Relaxed structures from a DFT study of a C dangling bond (backed by three Si) near the interface of SiO2 on the polar faces of 4H-SiC (model 3)

They can include metastable forms and reference structures, such as a clean host or a free molecule. Learned potentials proposed many of the starting structures, and made any amorphous part.

A periodic cell (C91H7O62Si119, net moment 1 μB), relaxed in HSE06:
279
Lattice="11.0972 0 0 -0.4268 11.089 0 -0.2774 0.1456 26.3739" pbc="T T T"
C 4.114 4.498 0.606
C 3.269 7.485 0.591
C 8.031 0.789 0.678
C 1.95 2.182 0.747
C 10.125 3.014 0.738
C 7.132 3.768 0.682
C 5.505 9.643 0.683
C 0.034 0.055 0.756
C 1.149 5.222 0.752
C 9.292 5.971 0.798
C 6.307 6.709 0.767
C 0.329 8.174 0.798
C 8.507 8.981 0.819
C 2.405 10.412 0.831
C 5.033 1.53 0.87
Si 3.7 2.761 1.232
Si 9.77 1.265 1.283
Si 6.754 2.035 1.322
Si 0.721 3.499 1.345
Si 8.845 4.246 1.327
Si 5.842 4.981 1.308
Si 2.86 5.742 1.27
Si 5.006 7.939 1.306
Si 4.182 10.87 1.282
Si -0.11 6.458 1.374
Si 8.024 7.206 1.354
Si 2.025 8.659 1.377
Si 10.225 9.447 1.413
Si 7.172 10.184 1.372
Si 1.623 0.545 1.625
C 9.728 1.276 3.205
C 6.734 2.024 3.215
C 3.716 2.764 3.172
C 0.744 3.499 3.235
C 8.852 4.238 3.22
C 5.855 4.979 3.196
C 2.881 5.731 3.18
C 8.013 7.216 3.236
C 5.005 7.94 3.201
C 7.163 10.162 3.242
C 4.164 10.882 3.207
C -0.101 6.46 3.256
C 2.037 8.666 3.263
C 10.174 9.426 3.288
C 1.613 0.543 3.414
Si 6.299 0.297 3.848
Si 8.443 2.511 3.845
Si 5.434 3.255 3.82
Si 2.453 4.004 3.832
Si 7.572 5.475 3.839
Si 4.58 6.215 3.832
Si 6.719 8.432 3.85
Si 3.342 1.048 3.886
Si 0.31 1.793 3.909
Si 10.562 4.737 3.863
Si 1.607 6.944 3.872
Si 9.723 7.697 3.882
Si 3.739 9.164 3.866
Si 0.765 9.886 3.947
Si 8.877 10.653 3.875
C 6.3 0.293 5.74
C 8.439 2.512 5.739
C 5.441 3.255 5.718
C 2.46 4.001 5.733
C 7.576 5.475 5.733
C 4.585 6.216 5.728
C 6.719 8.427 5.741
C 3.329 1.045 5.771
C 0.32 1.787 5.786
C 10.571 4.74 5.754
C 1.61 6.951 5.763
C 9.719 7.695 5.77
C 3.738 9.171 5.758
C 0.76 9.901 5.818
C 8.868 10.647 5.765
Si 6.723 2.022 6.347
Si 5.864 4.983 6.347
Si 1.611 0.553 6.403
Si 9.713 1.284 6.383
Si 3.74 2.774 6.367
Si 0.757 3.514 6.384
Si 8.863 4.244 6.356
Si 2.886 5.721 6.374
Si -0.096 6.465 6.387
Si 8.006 7.2 6.365
Si 5.013 7.935 6.37
Si 2.04 8.669 6.41
Si 10.143 9.415 6.411
Si 7.155 10.148 6.369
Si 4.171 10.893 6.381
C 6.721 2.018 8.228
C 3.733 2.772 8.247
C 8.872 4.248 8.235
C 5.862 4.985 8.231
C 8.014 7.202 8.247
C 1.606 0.554 8.295
C 9.717 1.279 8.256
C 0.762 3.513 8.271
C 2.883 5.724 8.263
C -0.089 6.475 8.276
C 5.01 7.932 8.257
C 2.035 8.674 8.297
C 10.145 9.419 8.3
C 7.157 10.139 8.254
C 4.163 10.891 8.261
Si 7.156 3.753 8.829
Si 10.99 0.057 8.928
Si 8.009 0.781 8.857
Si 5.003 1.536 8.867
Si 2.041 2.283 8.916
Si 10.147 3.003 8.87
Si 4.152 4.489 8.884
Si 1.181 5.239 8.909
Si 9.3 5.979 8.876
Si 6.309 6.712 8.863
Si 3.307 7.438 8.92
Si 0.33 8.196 8.943
Si 8.444 8.915 8.917
Si 5.445 9.656 8.88
Si 2.458 10.402 8.914
C 8.003 0.769 10.726
C 4.993 1.535 10.748
C 10.148 2.993 10.747
C 7.161 3.755 10.69
C 6.318 6.715 10.738
C -0.115 0.066 10.836
C 2.045 2.29 10.822
C 4.144 4.49 10.774
C 1.176 5.244 10.806
C 9.319 5.985 10.758
C 3.298 7.434 10.827
C 8.455 8.905 10.828
C 5.442 9.65 10.763
C 2.455 10.407 10.806
C 0.337 8.211 10.861
Si 6.721 2.022 11.271
Si 8.88 4.248 11.299
Si 5.873 4.986 11.294
Si 1.606 0.561 11.432
Si 9.666 1.294 11.42
Si 0.738 3.518 11.404
Si 8.023 7.158 11.428
Si 5.023 7.919 11.382
Si 7.154 10.138 11.378
Si 4.171 10.892 11.384
Si 3.761 2.78 11.463
Si 2.871 5.704 11.47
Si -0.086 6.48 11.457
Si 2.05 8.699 11.488
Si 10.149 9.439 11.509
C 6.716 2.001 13.078
C 8.909 4.26 13.119
C 5.856 4.992 13.108
C 1.606 0.597 13.313
C 9.609 1.307 13.343
C 0.708 3.526 13.282
C 5.029 7.884 13.254
C 7.141 10.113 13.251
C 4.192 10.888 13.267
C 3.796 2.788 13.44
C 2.864 5.682 13.427
C -0.061 6.495 13.375
C 8.028 7.109 13.351
C 2.083 8.729 13.421
C 10.156 9.467 13.467
Si 6.327 0.338 13.761
Si 0.238 1.803 13.83
Si 8.281 2.661 13.842
Si 6.742 8.354 13.829
Si 3.361 1.03 13.909
Si 5.65 3.306 13.872
Si 10.513 4.768 13.879
Si 7.536 5.268 13.863
Si 4.633 6.143 13.851
Si 2.389 3.919 14.029
Si 1.651 7.004 14.028
Si 9.714 7.689 14.002
Si 3.859 9.166 13.953
Si 8.778 10.667 13.986
Si 0.808 10.001 14.058
C 7.163 3.735 15.085
O 6.456 0.561 15.375
O 0.088 1.877 15.441
O 3.421 0.847 15.531
O 10.207 4.841 15.509
O 4.856 5.937 15.461
H 9.695 7.66 15.484
O 6.712 8.251 15.452
O 4.237 9.143 15.582
O 8.46 10.68 15.619
O 2.048 3.641 15.659
O 1.769 7.206 15.665
O 1.013 10.255 15.702
H 7.166 3.728 16.169
Si 7.114 11.101 16.438
Si 1.011 2.657 16.504
Si 5.558 8.741 16.474
Si 2.394 0.178 16.583
Si 10.515 4.893 17.093
Si 4.712 6.046 17.056
Si 1.864 6.767 17.22
O 1.701 1.458 17.32
O 6.306 9.946 17.258
O 7.913 1.192 17.456
O 0.004 3.44 17.497
O 0.592 5.88 17.49
O 3.179 5.886 17.474
O 5.222 7.528 17.486
O 5.503 4.855 17.782
O 2.713 10.544 17.806
O 9.332 5.501 18.023
O 1.827 7.856 18.414
Si 7.606 1.659 18.948
O 7.038 3.169 18.987
Si 5.731 4.097 19.188
Si 9.627 6.28 19.442
O 10.517 7.651 19.426
Si 2.582 10.539 19.419
O 4.474 3.175 19.621
O 6.534 0.679 19.676
Si 0.917 8.223 19.715
O 8.998 1.594 19.772
O 1.162 9.833 19.831
O 3.833 9.625 19.912
O 8.177 6.701 19.992
O 3.064 0.945 20.055
O 6.001 5.216 20.318
O 10.403 5.186 20.366
O 5.872 7.866 20.507
Si 3.85 2.185 20.752
Si 6.777 6.556 20.773
Si 4.777 8.938 21.03
O 1.367 7.631 21.166
Si 6.281 0.602 21.286
Si 9.057 1.676 21.378
O 5.028 1.542 21.657
O 2.931 3.06 21.745
O 5.588 10.161 21.735
O 9.438 3.168 21.81
Si 10.357 4.486 21.819
O 10.114 0.639 22.007
O 7.602 1.24 21.967
O 3.814 8.141 22.042
O 2.797 5.707 22.093
O 7.118 6.376 22.348
Si 2.474 7.284 22.296
O 0.703 4.147 22.428
Si 2.302 4.26 22.617
O 9.636 5.526 22.799
O 8.757 9.625 23.275
Si 8.245 5.986 23.426
Si 9.495 11.055 23.454
O 2.027 7.6 23.858
O -0.133 11.043 24.125
O 2.704 4.192 24.2
O 8.657 7.269 24.298
Si 8.064 8.734 24.433
O 9.011 0.815 24.471
O 7.737 4.921 24.498
O 6.458 8.633 24.535
O 5.267 4.118 24.621
O 7.151 2.435 24.673
O 3.966 9.105 24.697
O 5.946 11.111 24.685
O 4.075 6.399 24.768
Si 3.909 4.816 25.11
Si 3.172 7.727 25.054
Si 7.579 0.994 25.2
Si 6.746 3.874 25.203
Si 5.384 9.679 25.202
Si 0.816 0.4 25.574
O 1.354 1.97 25.724
O 8.551 9.407 25.81
O 1.735 10.555 25.801
H 9.881 3.183 26.014
H 0.816 5.359 26.028
H 6.048 6.857 26.046
H 9.045 6.135 26.082
H 0.049 8.331 26.076

A periodic cell (C91H7O62Si119, charge -1), relaxed in HSE06:
279
Lattice="11.0972 0 0 -0.4268 11.089 0 -0.2774 0.1456 26.3739" pbc="T T T"
C 4.118 4.495 0.61
C 3.27 7.487 0.598
C 8.024 0.795 0.682
C 5.039 1.533 0.712
C 1.96 2.185 0.749
C 10.128 3.016 0.743
C 7.128 3.765 0.686
C 5.504 9.651 0.684
C 0.031 0.057 0.763
C 1.151 5.223 0.757
C 9.292 5.97 0.805
C 6.305 6.713 0.775
C 0.333 8.176 0.807
C 8.508 8.981 0.828
C 2.414 10.419 0.837
Si 3.762 2.703 1.198
Si 4.198 10.958 1.243
Si 9.758 1.267 1.281
Si 6.669 2.013 1.292
Si 0.732 3.494 1.343
Si 8.836 4.239 1.326
Si 5.841 4.977 1.304
Si 2.869 5.735 1.269
Si 5.008 7.954 1.306
Si -0.107 6.458 1.376
Si 8.022 7.207 1.357
Si 2.033 8.671 1.379
Si 10.226 9.451 1.416
Si 7.167 10.191 1.366
Si 1.63 0.55 1.624
C 9.727 1.278 3.209
C 6.737 2.027 3.213
C 3.71 2.769 3.173
C 0.743 3.501 3.238
C 8.851 4.239 3.224
C 5.854 4.979 3.199
C 2.881 5.732 3.184
C 8.012 7.217 3.242
C 5.005 7.943 3.205
C 7.162 10.165 3.243
C 4.161 10.88 3.204
C -0.101 6.461 3.26
C 2.037 8.668 3.268
C 10.174 9.428 3.294
C 1.613 0.546 3.417
Si 6.29 0.305 3.836
Si 8.432 2.509 3.837
Si 5.43 3.247 3.808
Si 2.46 3.998 3.826
Si 7.569 5.473 3.835
Si 4.581 6.215 3.827
Si 6.717 8.437 3.845
Si 3.351 1.052 3.876
Si 0.31 1.794 3.903
Si 10.561 4.736 3.858
Si 1.61 6.946 3.868
Si 9.722 7.698 3.879
Si 3.742 9.178 3.859
Si 0.768 9.89 3.943
Si 8.873 10.656 3.87
C 6.3 0.294 5.742
C 8.439 2.514 5.743
C 5.44 3.257 5.721
C 2.458 4.004 5.738
C 7.575 5.475 5.736
C 4.585 6.217 5.73
C 6.719 8.429 5.744
C 3.328 1.046 5.774
C 0.32 1.789 5.788
C 10.57 4.741 5.757
C 1.61 6.952 5.765
C 9.718 7.696 5.773
C 3.737 9.171 5.762
C 0.76 9.902 5.821
C 8.867 10.649 5.767
Si 6.722 2.023 6.34
Si 5.863 4.982 6.341
Si 1.613 0.555 6.397
Si 9.713 1.287 6.378
Si 3.74 2.775 6.36
Si 0.757 3.516 6.38
Si 8.863 4.243 6.352
Si 2.886 5.721 6.37
Si -0.096 6.466 6.383
Si 8.005 7.201 6.361
Si 5.011 7.936 6.365
Si 2.041 8.67 6.405
Si 10.142 9.417 6.406
Si 7.153 10.151 6.363
Si 4.171 10.895 6.374
C 6.721 2.019 8.23
C 3.733 2.773 8.249
C 8.872 4.249 8.238
C 5.862 4.986 8.234
C 8.014 7.203 8.249
C 1.605 0.555 8.297
C 9.717 1.28 8.258
C 0.761 3.514 8.274
C 2.883 5.726 8.265
C -0.09 6.476 8.278
C 5.01 7.933 8.259
C 2.035 8.675 8.299
C 10.145 9.42 8.302
C 7.157 10.14 8.256
C 4.163 10.892 8.263
Si 7.156 3.753 8.826
Si 10.99 0.058 8.924
Si 8.008 0.782 8.853
Si 5.003 1.537 8.863
Si 2.041 2.284 8.912
Si 10.147 3.003 8.867
Si 4.152 4.489 8.88
Si 1.181 5.24 8.906
Si 9.3 5.98 8.873
Si 6.308 6.712 8.859
Si 3.307 7.439 8.916
Si 0.33 8.197 8.939
Si 8.443 8.916 8.913
Si 5.445 9.658 8.877
Si 2.458 10.403 8.91
C 8.002 0.769 10.728
C 4.993 1.536 10.75
C 10.148 2.993 10.749
C 7.161 3.756 10.692
C 6.318 6.716 10.739
C -0.115 0.067 10.838
C 2.045 2.291 10.824
C 4.144 4.491 10.776
C 1.175 5.244 10.809
C 9.319 5.985 10.76
C 3.298 7.434 10.829
C 8.455 8.905 10.829
C 5.442 9.651 10.765
C 2.455 10.408 10.808
C 0.336 8.212 10.863
Si 6.721 2.022 11.269
Si 8.88 4.248 11.298
Si 5.873 4.987 11.293
Si 1.606 0.562 11.43
Si 9.665 1.294 11.417
Si 0.738 3.518 11.402
Si 8.023 7.159 11.425
Si 5.023 7.919 11.38
Si 7.154 10.139 11.376
Si 4.171 10.893 11.382
Si 3.761 2.781 11.459
Si 2.871 5.704 11.467
Si -0.086 6.481 11.456
Si 2.05 8.699 11.486
Si 10.149 9.44 11.507
C 6.716 2.001 13.079
C 8.909 4.26 13.12
C 5.856 4.992 13.108
C 1.607 0.597 13.315
C 9.609 1.308 13.345
C 0.708 3.526 13.285
C 5.029 7.884 13.255
C 7.141 10.113 13.253
C 4.192 10.888 13.269
C 3.796 2.788 13.442
C 2.864 5.682 13.43
C -0.061 6.495 13.378
C 8.028 7.11 13.352
C 2.083 8.729 13.424
C 10.156 9.467 13.47
Si 6.327 0.338 13.761
Si 0.238 1.803 13.83
Si 8.281 2.661 13.842
Si 6.742 8.355 13.828
Si 3.362 1.03 13.909
Si 5.651 3.306 13.871
Si 10.513 4.768 13.88
Si 7.536 5.268 13.863
Si 4.634 6.142 13.851
Si 2.389 3.919 14.029
Si 1.651 7.004 14.03
Si 9.714 7.689 14.002
Si 3.859 9.166 13.953
Si 8.778 10.667 13.986
Si 0.808 10.001 14.059
C 7.163 3.735 15.085
O 6.456 0.561 15.377
O 0.089 1.875 15.441
O 3.422 0.847 15.532
O 10.208 4.841 15.512
O 4.857 5.937 15.462
H 9.694 7.66 15.485
O 6.713 8.251 15.453
O 4.237 9.141 15.584
O 8.46 10.681 15.621
O 2.048 3.64 15.662
O 1.77 7.206 15.669
O 1.013 10.255 15.704
H 7.166 3.728 16.17
Si 7.113 11.102 16.441
Si 1.011 2.656 16.505
Si 5.559 8.739 16.474
Si 2.396 0.176 16.585
Si 10.516 4.892 17.097
Si 4.716 6.043 17.058
Si 1.866 6.765 17.223
O 1.702 1.457 17.321
O 6.305 9.945 17.259
O 7.913 1.188 17.462
O 0.003 3.436 17.498
O 0.599 5.872 17.492
O 3.182 5.886 17.476
O 5.226 7.526 17.487
O 5.505 4.85 17.782
O 2.715 10.542 17.807
O 9.336 5.5 18.028
O 1.828 7.851 18.418
Si 7.607 1.654 18.958
O 7.043 3.167 18.987
Si 5.734 4.093 19.191
O 10.519 7.649 19.428
Si 2.586 10.535 19.422
Si 9.63 6.275 19.452
O 4.478 3.168 19.618
O 6.528 0.679 19.68
Si 0.92 8.219 19.724
O 8.999 1.583 19.779
O 1.164 9.831 19.829
O 3.837 9.619 19.91
O 8.178 6.694 19.999
O 3.066 0.943 20.052
O 6.001 5.215 20.315
O 10.411 5.182 20.369
O 5.877 7.86 20.512
Si 3.848 2.184 20.756
Si 6.78 6.549 20.786
Si 4.779 8.933 21.035
O 1.368 7.632 21.171
Si 6.279 0.602 21.294
Si 9.058 1.671 21.389
O 5.023 1.538 21.659
O 2.926 3.066 21.734
O 5.589 10.158 21.731
O 9.442 3.166 21.802
Si 10.36 4.484 21.826
O 10.107 0.633 22.02
O 7.597 1.247 21.965
O 3.813 8.135 22.037
O 2.788 5.707 22.092
Si 2.472 7.282 22.31
O 0.704 4.143 22.433
O 7.116 6.358 22.355
Si 2.305 4.258 22.629
O 9.632 5.527 22.794
O 8.739 9.629 23.282
Si 8.244 5.976 23.443
Si 9.483 11.055 23.477
O 2.022 7.61 23.862
O -0.141 11.036 24.132
O 2.712 4.186 24.201
O 8.659 7.271 24.289
Si 8.052 8.732 24.442
O 9.006 0.825 24.483
O 7.753 4.909 24.512
O 6.45 8.612 24.547
O 7.157 2.44 24.65
O 5.284 4.16 24.592
O 5.98 11.084 24.648
O 3.968 9.104 24.692
O 4.054 6.398 24.764
Si 3.919 4.811 25.122
Si 3.172 7.733 25.066
Si 7.561 1.002 25.21
Si 6.738 3.864 25.213
Si 5.384 9.684 25.211
Si 0.815 0.398 25.583
O 1.343 1.968 25.725
O 8.555 9.397 25.814
O 1.725 10.546 25.806
H 9.88 3.182 26.02
H 0.819 5.36 26.033
H 9.042 6.134 26.09
H 6.048 6.861 26.055
H 0.053 8.336 26.085

A periodic cell (C91H7O62Si119, charge +1), relaxed in HSE06:
279
Lattice="11.0972 0 0 -0.4268 11.089 0 -0.2774 0.1456 26.3739" pbc="T T T"
C 4.116 4.5 0.606
C 3.273 7.482 0.585
C 0.037 0.054 0.749
C 8.035 0.787 0.673
C 1.945 2.177 0.741
C 10.126 3.013 0.729
C 7.131 3.772 0.677
C 1.15 5.222 0.745
C 5.509 9.644 0.681
C 9.294 5.972 0.788
C 6.311 6.71 0.76
C 0.329 8.174 0.789
C 8.509 8.982 0.811
C 2.402 10.412 0.825
C 5.033 1.533 1.054
Si 3.665 2.799 1.246
Si 9.78 1.265 1.28
Si 6.812 2.051 1.329
Si 0.717 3.505 1.341
Si 8.854 4.252 1.321
Si 5.844 4.986 1.31
Si 2.856 5.748 1.269
Si 8.027 7.207 1.349
Si 5.007 7.931 1.303
Si 4.176 10.818 1.301
Si -0.109 6.458 1.369
Si 2.023 8.65 1.372
Si 10.225 9.445 1.41
Si 7.178 10.18 1.374
Si 1.619 0.541 1.625
C 9.731 1.275 3.198
C 6.721 2.02 3.224
C 3.727 2.754 3.187
C 0.744 3.498 3.228
C 8.854 4.239 3.212
C 5.857 4.98 3.193
C 2.882 5.732 3.176
C -0.1 6.46 3.249
C 8.014 7.216 3.23
C 5.008 7.938 3.196
C 7.166 10.161 3.24
C 4.168 10.89 3.223
C 2.037 8.665 3.256
C 10.176 9.426 3.282
C 1.614 0.542 3.41
Si 8.461 2.515 3.845
Si 5.439 3.266 3.835
Si 2.443 4.015 3.835
Si 7.576 5.478 3.841
Si 4.581 6.214 3.836
Si 6.309 0.288 3.862
Si 3.333 1.042 3.903
Si 0.311 1.793 3.912
Si 10.564 4.74 3.864
Si 1.605 6.944 3.874
Si 9.724 7.696 3.882
Si 6.723 8.428 3.853
Si 3.735 9.146 3.869
Si 0.764 9.883 3.949
Si 8.881 10.65 3.878
C 6.301 0.292 5.743
C 8.437 2.511 5.732
C 5.442 3.256 5.721
C 2.463 3.999 5.729
C 10.573 4.739 5.75
C 7.577 5.475 5.729
C 4.587 6.216 5.725
C 6.721 8.427 5.739
C 3.329 1.044 5.776
C 0.32 1.786 5.783
C 1.611 6.95 5.759
C 9.72 7.694 5.766
C 3.739 9.172 5.755
C 0.761 9.9 5.815
C 8.869 10.646 5.762
Si 1.608 0.55 6.412
Si 9.715 1.28 6.387
Si 6.725 2.021 6.355
Si 3.741 2.774 6.375
Si 0.755 3.512 6.388
Si 8.864 4.246 6.359
Si 5.867 4.987 6.353
Si 2.889 5.723 6.378
Si -0.096 6.465 6.391
Si 8.009 7.2 6.37
Si 5.017 7.934 6.375
Si 2.038 8.667 6.415
Si 10.143 9.412 6.416
Si 7.159 10.144 6.376
Si 4.171 10.891 6.39
C 6.721 2.017 8.227
C 3.734 2.772 8.247
C 8.873 4.247 8.232
C 5.863 4.984 8.23
C 8.015 7.202 8.246
C 1.606 0.553 8.295
C 9.717 1.279 8.254
C 0.763 3.513 8.269
C 2.884 5.723 8.261
C -0.089 6.474 8.274
C 5.01 7.932 8.255
C 2.036 8.674 8.295
C 10.146 9.418 8.299
C 7.158 10.138 8.254
C 4.163 10.89 8.262
Si 7.157 3.753 8.833
Si 10.989 0.056 8.933
Si 8.01 0.78 8.862
Si 5.004 1.535 8.872
Si 2.041 2.282 8.921
Si 10.147 3.002 8.874
Si 4.153 4.489 8.889
Si 1.181 5.239 8.913
Si 9.301 5.979 8.88
Si 6.31 6.712 8.867
Si 3.307 7.437 8.924
Si 0.33 8.195 8.948
Si 8.445 8.913 8.922
Si 5.446 9.655 8.886
Si 2.458 10.401 8.919
C 8.003 0.768 10.726
C 4.993 1.535 10.748
C 10.149 2.992 10.745
C 7.162 3.754 10.689
C 6.318 6.715 10.737
C -0.115 0.066 10.835
C 2.045 2.29 10.821
C 4.144 4.489 10.774
C 1.176 5.243 10.805
C 9.319 5.984 10.758
C 3.298 7.433 10.826
C 8.456 8.904 10.827
C 5.442 9.649 10.763
C 2.455 10.407 10.806
C 0.337 8.211 10.86
Si 6.722 2.021 11.275
Si 8.881 4.247 11.303
Si 5.874 4.986 11.298
Si 1.606 0.561 11.436
Si 9.666 1.294 11.424
Si 0.738 3.518 11.408
Si 8.023 7.158 11.432
Si 5.023 7.918 11.386
Si 7.155 10.137 11.382
Si 4.172 10.892 11.388
Si 3.761 2.78 11.467
Si 2.871 5.703 11.474
Si -0.086 6.479 11.461
Si 2.05 8.698 11.491
Si 10.149 9.439 11.514
C 6.716 2 13.079
C 8.908 4.259 13.12
C 5.856 4.992 13.108
C 1.606 0.596 13.313
C 9.609 1.307 13.344
C 0.708 3.526 13.282
C 5.029 7.884 13.254
C 7.141 10.112 13.251
C 4.191 10.888 13.267
C 3.796 2.787 13.44
C 2.864 5.682 13.426
C -0.061 6.494 13.374
C 8.028 7.109 13.352
C 2.083 8.729 13.421
C 10.155 9.466 13.467
Si 6.326 0.337 13.763
Si 0.238 1.803 13.833
Si 8.281 2.66 13.845
Si 6.742 8.354 13.832
Si 3.361 1.029 13.911
Si 5.651 3.306 13.875
Si 10.513 4.767 13.881
Si 7.536 5.267 13.866
Si 4.633 6.142 13.855
Si 2.388 3.919 14.032
Si 1.651 7.004 14.03
Si 9.714 7.689 14.005
Si 3.859 9.165 13.956
Si 8.778 10.666 13.989
Si 0.808 10.001 14.061
C 7.163 3.735 15.086
O 6.455 0.56 15.375
O 0.088 1.879 15.442
O 3.421 0.847 15.531
O 10.205 4.841 15.509
O 4.855 5.934 15.462
H 9.695 7.66 15.486
O 6.711 8.25 15.454
O 4.236 9.143 15.582
O 8.459 10.681 15.619
O 2.048 3.642 15.659
O 1.77 7.208 15.664
O 1.013 10.255 15.702
H 7.165 3.729 16.17
Si 7.112 11.1 16.439
Si 1.011 2.659 16.507
Si 5.557 8.741 16.477
Si 2.394 0.178 16.585
Si 10.513 4.894 17.094
Si 4.708 6.045 17.058
Si 1.862 6.768 17.219
O 1.701 1.459 17.321
O 6.304 9.946 17.26
O 7.908 1.195 17.453
O 0.006 3.443 17.499
O 0.586 5.887 17.488
O 3.174 5.885 17.474
O 5.219 7.528 17.487
O 5.5 4.856 17.787
O 2.711 10.545 17.809
O 9.328 5.498 18.024
O 1.827 7.858 18.413
Si 7.6 1.66 18.944
O 7.03 3.168 18.994
Si 5.725 4.1 19.192
Si 9.622 6.284 19.437
O 10.514 7.653 19.426
Si 2.575 10.542 19.42
O 4.466 3.182 19.631
O 6.533 0.676 19.677
Si 0.914 8.225 19.711
O 8.993 1.596 19.768
O 1.157 9.834 19.835
O 3.826 9.628 19.918
O 8.172 6.709 19.986
O 3.061 0.946 20.061
O 5.999 5.219 20.324
O 10.39 5.193 20.374
O 5.866 7.872 20.499
Si 3.848 2.184 20.756
Si 6.772 6.564 20.761
Si 4.773 8.941 21.029
O 1.366 7.629 21.163
Si 6.28 0.6 21.284
Si 9.052 1.677 21.37
O 5.031 1.544 21.661
O 5.582 10.161 21.745
O 2.93 3.051 21.761
O 9.429 3.166 21.816
Si 10.347 4.485 21.818
O 10.122 0.647 21.999
O 7.606 1.226 21.973
O 3.817 8.138 22.048
O 2.8 5.702 22.094
O 7.116 6.4 22.342
Si 2.475 7.28 22.284
O 0.694 4.148 22.429
Si 2.292 4.257 22.61
O 9.626 5.511 22.817
O 8.773 9.621 23.267
Si 8.237 5.999 23.417
Si 9.506 11.053 23.435
O 2.034 7.587 23.858
O -0.125 11.045 24.117
O 2.686 4.198 24.204
O 8.657 7.271 24.304
Si 8.076 8.739 24.424
O 9.019 0.796 24.471
O 7.694 4.956 24.501
O 6.468 8.657 24.531
O 5.243 4.062 24.642
O 7.183 2.446 24.675
O 3.967 9.104 24.702
O 5.92 11.14 24.706
O 4.095 6.391 24.774
Si 3.179 7.718 25.04
Si 3.899 4.81 25.098
Si 7.591 0.996 25.186
Si 6.743 3.878 25.192
Si 5.384 9.685 25.191
Si 0.818 0.4 25.563
O 1.359 1.973 25.723
O 8.557 9.413 25.806
O 1.743 10.562 25.799
H 9.885 3.182 26.005
H 0.819 5.361 26.021
H 6.053 6.855 26.039
H 9.045 6.14 26.072
H 0.049 8.33 26.067
